Relaxed crystal structures

RbY(SeO4)2 (P-3m1), relaxed in r2SCAN+rVV10:
{"group": "P-3m1", "cell": {"a": 5.646, "c": 7.807}, "sites": [["Rb", "1a", 0, 0, 0], ["Y", "1b", 0, 0, 0.5], ["Se", "2d", "1/3", "2/3", 0.2448], ["O", "2d", "1/3", "2/3", 0.0385], ["O", "6i", 0.1763, 0.8237, 0.3209]]}

Rb3Y(BO3)2 (P-3m1), relaxed in r2SCAN+rVV10:
{"group": "P-3m1", "cell": {"a": 5.594, "c": 6.96}, "sites": [["Rb", "1a", 0, 0, 0], ["Rb", "2d", "1/3", "2/3", 0.2366], ["Y", "1b", 0, 0, 0.5], ["B", "2d", "1/3", "2/3", 0.6905], ["O", "6i", 0.1902, 0.8098, 0.6913]]}

Rb3Y(BO3)2 (Pnnm), relaxed in r2SCAN+rVV10:
{"group": "Pnnm", "cell": {"a": 9.456, "b": 6.964, "c": 5.611}, "sites": [["Y", "2a", 0, 0, 0], ["Rb", "2c", 0, 0.5, 0], ["Rb", "4g", 0.3353, 0.263, 0], ["B", "4g", 0.1684, 0.23, 0.5], ["O", "4g", 0.302, 0.313, 0.5], ["O", "8h", 0.1013, 0.1876, 0.2863]]}

Rb2U3O8(TeO3)2 (P-1), relaxed in r2SCAN+rVV10:
{"group": "P-1", "cell": {"a": 6.984, "b": 7.058, "c": 8.03, "alpha": 105.19, "beta": 101.67, "gamma": 99.19}, "sites": [["Rb", "2i", 0.2955, 0.6107, 0.1682], ["U", "1a", 0, 0, 0], ["U", "2i", 0.3964, 0.8294, 0.7621], ["Te", "2i", 0.1589, 0.317, 0.4873], ["O", "2i", 0.0352, 0.7946, 0.7342], ["O", "2i", 0.0409, 0.2203, 0.9225], ["O", "2i", 0.1923, 0.5872, 0.488], ["O", "2i", 0.3196, 0.9872, 0.028], ["O", "2i", 0.3621, 0.2617, 0.375], ["O", "2i", 0.38, 0.0372, 0.6708], ["O", "2i", 0.3937, 0.6057, 0.8377]]}
